Relaxed structures: P63/mmc Na3P(0001) on Pm-3m BaSnO3(100)

5 cells of Na3P(0001) on 6 of BaSnO3(100), with [1-100] along [010]; the film is strained by +1.0% and −2.8% in the plane and +0.3% along its normal. The learned potential PET-MAD placed the film on the substrate, for up to three pairs of terminations. DFT then relaxed up to 6 Å on each side of the interface, with the rest of the substrate held and the rest of the film rigid, and the same atoms of each slab alone.

The interface (30 Ba, 90 Na, 90 O, 30 P and 30 Sn atoms), relaxed in r2SCAN+rVV10:
270
Lattice="-8.2465 0 0 -4.1233 -12.3698 0 0 0 60.48" pbc="T T F"
O -10.311 -10.31 7.872
O -6.188 -10.31 7.872
O -6.188 -6.186 7.872
O -2.065 -6.186 7.872
O -6.188 -2.063 7.872
O -2.065 -2.063 7.872
Ba -8.245 -8.248 7.996
Ba -4.122 -8.248 7.996
Ba -8.245 -4.125 7.996
Ba -4.122 -4.125 7.996
Ba -8.245 -0.001 7.996
Ba -4.122 -0.001 7.996
Sn -10.309 -10.31 9.911
O -8.246 -10.31 9.932
Sn -6.186 -10.31 9.911
O -4.123 -10.31 9.932
O -10.308 -8.248 9.932
O -6.184 -8.248 9.932
O -8.246 -6.187 9.932
Sn -6.186 -6.187 9.911
O -4.123 -6.187 9.932
Sn -2.063 -6.187 9.911
O -6.184 -4.125 9.932
O -2.061 -4.125 9.932
O -8.246 -2.063 9.932
Sn -6.186 -2.064 9.911
O -4.123 -2.063 9.932
Sn -2.063 -2.064 9.911
O -6.184 -0.002 9.932
O -2.061 -0.002 9.932
O -10.309 -10.308 11.982
O -6.186 -10.308 11.982
Ba -8.249 -8.249 12.011
Ba -4.126 -8.249 12.011
O -6.186 -6.185 11.982
O -2.063 -6.185 11.982
Ba -8.249 -4.126 12.011
Ba -4.126 -4.126 12.011
O -6.186 -2.061 11.982
O -2.063 -2.061 11.982
Ba -4.126 -0.003 12.011
Ba -0.003 -0.003 12.011
Sn -10.308 -10.308 14.045
O -8.246 -10.308 14.045
Sn -6.185 -10.308 14.045
O -4.123 -10.308 14.045
O -10.308 -8.246 14.045
O -6.185 -8.246 14.045
O -8.246 -6.185 14.045
Sn -6.185 -6.185 14.045
O -4.123 -6.185 14.045
Sn -2.062 -6.185 14.045
O -6.185 -4.123 14.045
O -2.062 -4.123 14.045
O -8.246 -2.062 14.045
Sn -6.185 -2.062 14.045
O -4.123 -2.062 14.045
Sn -2.062 -2.062 14.045
O -6.185 0 14.045
O -2.062 0 14.045
O -10.308 -10.308 16.106
O -6.185 -10.308 16.106
Ba -8.246 -8.246 16.106
Ba -4.123 -8.246 16.106
O -6.185 -6.185 16.106
O -2.062 -6.185 16.106
Ba -8.246 -4.123 16.106
Ba -4.123 -4.123 16.106
O -6.185 -2.062 16.106
O -2.062 -2.062 16.106
Ba -4.123 0 16.106
Ba 0 0 16.106
Sn -10.308 -10.308 18.168
O -8.246 -10.308 18.168
Sn -6.185 -10.308 18.168
O -4.123 -10.308 18.168
O -10.308 -8.246 18.168
O -6.185 -8.246 18.168
O -8.246 -6.185 18.168
Sn -6.185 -6.185 18.168
O -4.123 -6.185 18.168
Sn -2.062 -6.185 18.168
O -6.185 -4.123 18.168
O -2.062 -4.123 18.168
O -8.246 -2.062 18.168
Sn -6.185 -2.062 18.168
O -4.123 -2.062 18.168
Sn -2.062 -2.062 18.168
O -6.185 0 18.168
O -2.062 0 18.168
O -10.308 -10.308 20.23
O -6.185 -10.308 20.23
Ba -8.246 -8.246 20.23
Ba -4.123 -8.246 20.23
O -6.185 -6.185 20.23
O -2.062 -6.185 20.23
Ba -8.246 -4.123 20.23
Ba -4.123 -4.123 20.23
O -6.185 -2.062 20.23
O -2.062 -2.062 20.23
Ba -4.123 0 20.23
Ba 0 0 20.23
O -10.319 -8.245 22.224
O -10.311 -12.36 22.277
Sn -10.303 -10.301 22.261
O -8.234 -10.297 22.264
Sn -6.191 -10.319 22.315
O -4.135 -10.303 22.329
O -6.178 -8.246 22.321
O -8.234 -6.196 22.281
Sn -6.187 -6.172 22.316
O -4.138 -6.185 22.314
Sn -2.063 -6.187 22.259
O -6.185 -4.119 22.288
O -2.06 -4.131 22.272
O -8.245 -2.064 22.289
O -4.124 -2.055 22.284
Sn -2.064 -2.076 22.302
Sn -6.182 -2.048 22.304
O -2.06 -0.003 22.282
O -10.218 -10.245 24.273
Ba -8.188 -8.235 24.301
Ba -4.189 -8.244 24.305
O -10.263 -6.247 24.267
Ba -8.203 -4.081 24.313
Ba -4.087 -0.042 24.326
Ba -0.042 -0.038 24.313
O -6.257 -10.324 24.444
Ba -4.172 -4.086 24.359
O -6.174 -2.063 24.375
O -2.066 -2.048 24.362
O -6.233 -6.174 24.454
O -2.032 -4.18 26.136
O -10.319 -12.291 26.189
O -10.286 -8.231 26.23
Sn -10.301 -10.267 26.26
Sn -2.075 -6.187 26.254
O -4.077 -10.265 26.387
O -6.208 -8.255 26.436
O -6.184 -4.066 26.427
O -4.114 -2.082 26.413
O -8.24 -2.035 26.375
O -2.037 -0.069 26.404
O -4.077 -6.175 26.467
Sn -2.048 -2.166 26.518
Sn -6.178 -1.969 26.535
Sn -6.188 -10.341 26.606
Sn -6.19 -6.162 26.623
O -8.33 -10.354 26.719
O -8.345 -6.159 26.682
Na -12.314 -12.274 27.539
Na -4.052 -8.238 27.589
Na -8.137 -3.995 27.607
Na -8.222 -8.247 27.702
Na -3.967 -0.173 27.663
Na -4.303 -4.059 27.873
P -2.005 -3.224 29.249
P -6.222 -1.097 29.227
Na -8.97 -10.725 29.285
P -6.133 -10.686 29.266
P -6.211 -6.009 29.275
Na -9.025 -5.911 29.3
P -10.379 -8.329 29.628
Na -0.8 -0.921 29.875
Na -4.907 -8.321 30.146
Na -3.522 -5.677 30.429
Na -7.198 -3.464 30.429
Na -11.623 -10.771 30.523
Na -3.775 -1.465 30.549
Na -7.739 -8.347 30.733
Na -6.316 -10.96 32.104
Na -1.945 -3.443 32.112
Na -6.234 -5.87 32.162
Na -6.265 -0.95 32.159
Na -10.387 -8.308 32.309
P -11.769 -10.867 33.614
Na -8.996 -10.866 33.613
P -7.646 -8.393 33.614
Na -4.872 -8.392 33.613
Na -8.996 -5.918 33.613
P -3.522 -5.919 33.614
P -7.646 -3.445 33.614
Na -4.872 -3.444 33.613
P -3.522 -0.971 33.614
Na -0.749 -0.97 33.613
Na -6.24 -10.865 35.087
Na -10.364 -8.391 35.087
Na -6.24 -5.917 35.087
Na -2.117 -3.443 35.087
Na -6.24 -0.97 35.087
Na -11.736 -10.866 36.518
Na -7.612 -8.392 36.518
Na -3.489 -5.918 36.518
Na -7.612 -3.444 36.518
Na -3.489 -0.97 36.518
Na -8.98 -10.865 37.991
P -6.205 -10.864 37.992
P -10.328 -8.39 37.992
Na -4.857 -8.391 37.991
Na -8.98 -5.917 37.991
P -6.205 -5.916 37.992
Na -4.857 -3.443 37.991
P -2.082 -3.442 37.992
P -6.205 -0.968 37.992
Na -0.734 -0.969 37.991
Na -11.736 -10.865 39.465
Na -7.613 -8.391 39.465
Na -3.49 -5.917 39.465
Na -7.613 -3.443 39.465
Na -3.49 -0.969 39.465
Na -6.241 -10.865 40.898
Na -10.364 -8.391 40.898
Na -6.241 -5.917 40.898
Na -2.118 -3.443 40.898
Na -6.241 -0.969 40.898
P -11.769 -10.867 42.371
Na -8.996 -10.866 42.371
P -7.646 -8.393 42.371
Na -4.872 -8.392 42.371
Na -8.996 -5.918 42.371
P -3.522 -5.919 42.371
P -7.646 -3.445 42.371
Na -4.872 -3.444 42.371
P -3.522 -0.971 42.371
Na -0.749 -0.97 42.371
Na -6.24 -10.865 43.844
Na -10.364 -8.391 43.844
Na -6.24 -5.917 43.844
Na -2.117 -3.443 43.844
Na -6.24 -0.97 43.844
Na -11.736 -10.866 45.275
Na -7.612 -8.392 45.275
Na -3.489 -5.918 45.275
Na -7.612 -3.444 45.275
Na -3.489 -0.97 45.275
Na -8.98 -10.865 46.748
P -6.205 -10.864 46.749
P -10.328 -8.39 46.749
Na -4.857 -8.391 46.748
Na -8.98 -5.917 46.748
P -6.205 -5.916 46.749
Na -4.857 -3.443 46.748
P -2.082 -3.442 46.749
P -6.205 -0.968 46.749
Na -0.734 -0.969 46.748
Na -11.75 -10.867 48.216
Na -7.627 -8.393 48.216
Na -3.504 -5.919 48.216
Na -7.627 -3.445 48.216
Na -3.504 -0.971 48.216
Na -6.257 -10.867 49.614
Na -10.38 -8.393 49.614
Na -6.257 -5.919 49.614
Na -2.134 -3.445 49.614
Na -6.257 -0.971 49.614
Na -9.03 -10.867 51.033
Na -4.906 -8.393 51.033
Na -9.03 -5.919 51.033
Na -4.906 -3.445 51.033
Na -0.783 -0.971 51.033
P -11.805 -10.869 51.11
P -7.682 -8.395 51.11
P -3.558 -5.921 51.11
P -7.682 -3.447 51.11
P -3.558 -0.973 51.11
Na -6.236 -10.863 52.548
Na -10.36 -8.389 52.548
Na -6.236 -5.915 52.548
Na -2.113 -3.441 52.548
Na -6.236 -0.967 52.548

The strained slab of P63/mmc Na3P(0001) alone (90 Na and 30 P atoms), relaxed in r2SCAN+rVV10:
120
Lattice="-8.2465 0 0 -4.1233 -12.3698 0 0 0 38.4" pbc="T T F"
Na -3.751 -6.465 6.808
Na -7.872 -2.821 6.801
Na -11.843 -10.796 6.939
Na -7.384 -8.412 6.948
Na -3.276 -0.855 6.946
Na -8.967 -5.806 7.974
Na -4.842 -3.472 7.963
Na -8.934 -10.823 8.236
P -6.173 -10.818 8.315
P -10.309 -8.356 8.282
P -6.171 -5.972 8.325
P -2.048 -3.303 8.323
P -6.183 -0.923 8.278
Na -4.824 -8.414 8.815
Na -0.702 -0.856 8.778
Na -3.392 -5.694 9.719
Na -7.51 -3.575 9.714
Na -11.541 -10.833 9.849
Na -7.735 -8.242 9.808
Na -3.61 -1.052 9.808
Na -6.263 -10.832 11.182
Na -10.374 -8.27 11.218
Na -6.166 -5.908 11.217
Na -2.033 -3.376 11.216
Na -6.25 -1.019 11.218
P -11.758 -10.834 12.692
Na -8.985 -10.833 12.692
P -7.635 -8.36 12.692
Na -4.862 -8.359 12.692
Na -8.985 -5.885 12.692
P -3.512 -5.886 12.692
P -7.635 -3.412 12.692
Na -4.862 -3.411 12.692
P -3.512 -0.938 12.692
Na -0.739 -0.937 12.692
Na -6.23 -10.832 14.165
Na -10.353 -8.358 14.165
Na -6.23 -5.885 14.165
Na -2.106 -3.411 14.165
Na -6.23 -0.937 14.165
Na -11.725 -10.833 15.597
Na -7.602 -8.359 15.597
Na -3.478 -5.885 15.597
Na -7.602 -3.411 15.597
Na -3.478 -0.938 15.597
Na -8.97 -10.832 17.069
P -6.194 -10.831 17.07
P -10.318 -8.357 17.07
Na -4.846 -8.358 17.069
Na -8.97 -5.884 17.069
P -6.194 -5.883 17.07
Na -4.846 -3.41 17.069
P -2.071 -3.409 17.07
P -6.194 -0.935 17.07
Na -0.723 -0.936 17.069
Na -11.726 -10.832 18.543
Na -7.602 -8.358 18.543
Na -3.479 -5.885 18.543
Na -7.602 -3.411 18.543
Na -3.479 -0.937 18.543
Na -6.23 -10.832 19.976
Na -10.354 -8.358 19.976
Na -6.23 -5.884 19.976
Na -2.107 -3.41 19.976
Na -6.23 -0.936 19.976
P -11.758 -10.834 21.45
Na -8.985 -10.833 21.449
P -7.635 -8.36 21.45
Na -4.862 -8.359 21.449
Na -8.985 -5.885 21.449
P -3.512 -5.886 21.45
P -7.635 -3.412 21.45
Na -4.862 -3.411 21.449
P -3.512 -0.938 21.45
Na -0.739 -0.937 21.449
Na -6.23 -10.832 22.922
Na -10.353 -8.358 22.922
Na -6.23 -5.885 22.922
Na -2.106 -3.411 22.922
Na -6.23 -0.937 22.922
Na -11.725 -10.833 24.354
Na -7.602 -8.359 24.354
Na -3.478 -5.885 24.354
Na -7.602 -3.411 24.354
Na -3.478 -0.938 24.354
Na -8.97 -10.832 25.827
P -6.194 -10.831 25.828
P -10.318 -8.357 25.828
Na -4.846 -8.358 25.827
Na -8.97 -5.884 25.827
P -6.194 -5.883 25.828
Na -4.846 -3.41 25.827
P -2.071 -3.409 25.828
P -6.194 -0.935 25.828
Na -0.723 -0.936 25.827
Na -11.739 -10.834 27.295
Na -7.616 -8.36 27.295
Na -3.493 -5.886 27.295
Na -7.616 -3.412 27.295
Na -3.493 -0.938 27.295
Na -6.247 -10.835 28.692
Na -10.37 -8.361 28.692
Na -6.247 -5.887 28.692
Na -2.123 -3.413 28.692
Na -6.247 -0.939 28.692
Na -9.019 -10.834 30.111
Na -4.896 -8.36 30.111
Na -9.019 -5.886 30.111
Na -4.896 -3.412 30.111
Na -0.772 -0.938 30.111
P -11.794 -10.836 30.189
P -7.671 -8.363 30.189
P -3.548 -5.888 30.189
P -7.671 -3.414 30.189
P -3.548 -0.941 30.189
Na -6.226 -10.83 31.627
Na -10.349 -8.356 31.627
Na -6.226 -5.882 31.627
Na -2.102 -3.408 31.627
Na -6.226 -0.934 31.627

The interface (30 Ba, 90 Na, 90 O, 30 P and 30 Sn atoms), relaxed in r2SCAN+rVV10:
270
Lattice="-8.2465 0 0 -4.1233 -12.3698 0 0 0 60.48" pbc="T T F"
O -8.248 -10.311 7.545
O -4.124 -10.311 7.545
O -10.306 -8.248 7.545
O -6.182 -8.248 7.545
O -8.248 -6.188 7.545
O -4.124 -6.188 7.545
O -6.182 -4.125 7.545
O -2.059 -4.125 7.545
O -8.248 -2.064 7.545
O -4.124 -2.064 7.545
O -6.182 -0.002 7.545
O -2.059 -0.002 7.545
Sn -10.31 -10.309 7.563
Sn -6.187 -10.309 7.563
Sn -6.187 -6.186 7.563
Sn -2.063 -6.186 7.563
Sn -6.187 -2.063 7.563
Sn -2.063 -2.063 7.563
Ba -8.248 -8.25 9.536
Ba -4.125 -8.25 9.536
Ba -8.248 -4.127 9.536
Ba -4.125 -4.127 9.536
Ba -4.125 -0.003 9.536
Ba -0.002 -0.003 9.536
O -10.308 -10.309 9.589
O -6.185 -10.309 9.589
O -6.185 -6.186 9.589
O -2.062 -6.186 9.589
O -6.185 -2.063 9.589
O -2.062 -2.063 9.589
O -8.246 -10.309 11.645
O -4.122 -10.309 11.645
O -10.306 -8.248 11.646
O -6.183 -8.248 11.646
O -8.246 -6.185 11.645
O -4.122 -6.185 11.645
O -6.183 -4.125 11.646
O -2.059 -4.125 11.646
O -8.246 -2.062 11.645
O -4.122 -2.062 11.645
O -6.183 -0.002 11.646
O -2.059 -0.002 11.646
Sn -10.307 -10.31 11.651
Sn -6.184 -10.31 11.651
Sn -10.307 -6.187 11.651
Sn -6.184 -6.187 11.651
Sn -6.184 -2.063 11.651
Sn -2.061 -2.063 11.651
O -10.308 -10.308 13.706
O -6.185 -10.308 13.706
Ba -8.246 -8.246 13.706
Ba -4.123 -8.246 13.706
O -6.185 -6.185 13.706
O -2.062 -6.185 13.706
Ba -8.246 -4.123 13.706
Ba -4.123 -4.123 13.706
O -6.185 -2.062 13.706
O -2.062 -2.062 13.706
Ba -4.123 0 13.706
Ba 0 0 13.706
Sn -10.308 -10.308 15.767
O -8.246 -10.308 15.767
Sn -6.185 -10.308 15.767
O -4.123 -10.308 15.767
O -10.308 -8.246 15.767
O -6.185 -8.246 15.767
O -8.246 -6.185 15.767
Sn -6.185 -6.185 15.767
O -4.123 -6.185 15.767
Sn -2.062 -6.185 15.767
O -6.185 -4.123 15.767
O -2.062 -4.123 15.767
O -8.246 -2.062 15.767
Sn -6.185 -2.062 15.767
O -4.123 -2.062 15.767
Sn -2.062 -2.062 15.767
O -6.185 0 15.767
O -2.062 0 15.767
O -10.308 -10.308 17.829
O -6.185 -10.308 17.829
Ba -8.246 -8.246 17.829
Ba -4.123 -8.246 17.829
O -6.185 -6.185 17.829
O -2.062 -6.185 17.829
Ba -8.246 -4.123 17.829
Ba -4.123 -4.123 17.829
O -6.185 -2.062 17.829
O -2.062 -2.062 17.829
Ba -4.123 0 17.829
Ba 0 0 17.829
Sn -10.308 -10.308 19.891
O -8.246 -10.308 19.891
Sn -6.185 -10.308 19.891
O -4.123 -10.308 19.891
O -10.308 -8.246 19.891
O -6.185 -8.246 19.891
O -8.246 -6.185 19.891
Sn -6.185 -6.185 19.891
O -4.123 -6.185 19.891
Sn -2.062 -6.185 19.891
O -6.185 -4.123 19.891
O -2.062 -4.123 19.891
O -8.246 -2.062 19.891
Sn -6.185 -2.062 19.891
O -4.123 -2.062 19.891
Sn -2.062 -2.062 19.891
O -6.185 0 19.891
O -2.062 0 19.891
Ba -8.241 -8.246 21.92
Ba -4.127 -8.248 21.926
Ba -8.244 -4.124 21.925
Ba -4.121 -4.124 21.925
Ba -4.117 -0.002 21.92
Ba -0.004 0 21.926
O -10.33 -10.309 21.951
O -6.167 -10.309 21.957
O -6.178 -6.191 21.951
O -2.063 -6.186 21.952
O -6.185 -2.063 21.952
O -2.055 -2.057 21.951
O -6.164 -12.364 24.007
Sn -10.297 -10.31 24.007
O -8.252 -10.309 23.956
Sn -6.201 -10.31 24.037
O -6.162 -8.255 24.008
O -10.325 -8.245 24.019
Sn -10.299 -6.177 24.017
O -8.243 -6.192 23.989
Sn -6.181 -6.195 24.018
O -4.115 -6.186 24.018
O -6.177 -4.134 24.005
O -2.054 -4.116 24.006
O -8.238 -2.064 24.015
Sn -6.177 -2.073 24.017
O -4.119 -2.059 23.991
Sn -2.057 -2.054 24.018
O -6.2 -0.005 24.018
O -4.123 -10.311 24.059
Ba -8.277 -8.216 25.935
Ba -4.097 -4.196 25.95
Ba -4.152 -0.04 25.934
Ba -12.334 -12.309 25.95
Ba -4.088 -8.312 25.95
Ba -8.222 -4.057 25.951
O -10.274 -10.311 26.053
O -6.256 -10.31 26.092
O -10.292 -6.153 26.064
O -6.185 -6.206 26.054
O -6.171 -2.096 26.063
O -2.06 -2.042 26.054
Na -6.08 -6.746 28.155
Na -5.919 -2.505 28.245
Na -1.943 -1.511 28.16
Na -10.035 -10.326 28.257
Na -10.035 -5.762 28.25
Na -6.674 -10.319 28.447
P -8.427 -7.894 29.521
P -4.303 -0.402 29.523
P -4.21 -10.34 29.691
P -4.3 -5.277 29.688
P -8.424 -3.031 29.674
Na -3.038 -7.868 29.909
Na -7.161 -0.435 29.925
Na -7.113 -5.393 30.206
Na -2.985 -2.91 30.185
Na -5.905 -12.331 30.963
Na -9.445 -10.338 31.013
Na -5.898 -8.333 30.958
Na -9.886 -5.348 31.147
Na -5.753 -2.968 31.142
Na -4.138 -10.337 32.529
Na -8.474 -7.832 32.531
Na -4.396 -5.546 32.529
Na -8.52 -2.763 32.52
Na -4.353 -0.48 32.532
P -9.868 -10.342 34.012
Na -7.095 -10.34 34.011
P -5.745 -7.868 34.012
Na -2.971 -7.867 34.011
P -9.868 -5.394 34.012
Na -7.095 -5.393 34.011
P -5.745 -2.92 34.012
Na -2.971 -2.918 34.011
Na -7.095 -0.445 34.011
P -1.621 -0.446 34.012
Na -4.339 -10.34 35.485
Na -8.462 -7.866 35.485
Na -4.339 -5.392 35.485
Na -8.462 -2.918 35.485
Na -4.339 -0.444 35.485
Na -9.835 -10.341 36.916
Na -5.711 -7.867 36.916
Na -9.835 -5.393 36.916
Na -5.711 -2.919 36.916
Na -1.588 -0.445 36.916
Na -7.079 -10.34 38.389
P -4.304 -10.338 38.39
P -8.427 -7.864 38.39
Na -2.956 -7.866 38.389
Na -7.079 -5.392 38.389
P -4.304 -5.391 38.39
P -8.427 -2.917 38.39
Na -2.956 -2.918 38.389
Na -7.079 -0.444 38.389
P -4.304 -0.443 38.39
Na -9.835 -10.34 39.863
Na -5.712 -7.866 39.863
Na -9.835 -5.392 39.863
Na -5.712 -2.918 39.863
Na -1.589 -0.444 39.863
Na -4.34 -10.34 41.296
Na -8.463 -7.866 41.296
Na -4.34 -5.392 41.296
Na -8.463 -2.918 41.296
Na -4.34 -0.444 41.296
P -9.868 -10.342 42.769
Na -7.095 -10.34 42.769
P -5.745 -7.868 42.769
Na -2.971 -7.867 42.769
P -9.868 -5.394 42.769
Na -7.095 -5.393 42.769
P -5.745 -2.92 42.769
Na -2.971 -2.918 42.769
Na -7.095 -0.445 42.769
P -1.621 -0.446 42.769
Na -4.339 -10.34 44.242
Na -8.462 -7.866 44.242
Na -4.339 -5.392 44.242
Na -8.462 -2.918 44.242
Na -4.339 -0.444 44.242
Na -9.835 -10.341 45.674
Na -5.711 -7.867 45.674
Na -9.835 -5.393 45.674
Na -5.711 -2.919 45.674
Na -1.588 -0.445 45.674
Na -7.079 -10.34 47.147
P -4.304 -10.338 47.147
P -8.427 -7.864 47.147
Na -2.956 -7.866 47.147
Na -7.079 -5.392 47.147
P -4.304 -5.391 47.147
P -8.427 -2.917 47.147
Na -2.956 -2.918 47.147
Na -7.079 -0.444 47.147
P -4.304 -0.443 47.147
Na -9.849 -10.341 48.615
Na -5.726 -7.867 48.615
Na -9.849 -5.394 48.615
Na -5.726 -2.92 48.615
Na -1.602 -0.446 48.615
Na -4.356 -10.342 50.012
Na -8.479 -7.868 50.012
Na -4.356 -5.394 50.012
Na -8.479 -2.92 50.012
Na -4.356 -0.446 50.012
Na -7.128 -10.342 51.431
Na -3.005 -7.868 51.431
Na -7.128 -5.394 51.431
Na -3.005 -2.92 51.431
Na -7.128 -0.446 51.431
P -9.904 -10.344 51.509
P -5.78 -7.87 51.509
P -9.904 -5.396 51.509
P -5.781 -2.922 51.509
P -1.657 -0.448 51.509
Na -4.335 -10.338 52.947
Na -8.459 -7.864 52.947
Na -4.335 -5.39 52.947
Na -8.459 -2.916 52.947
Na -4.335 -0.442 52.947
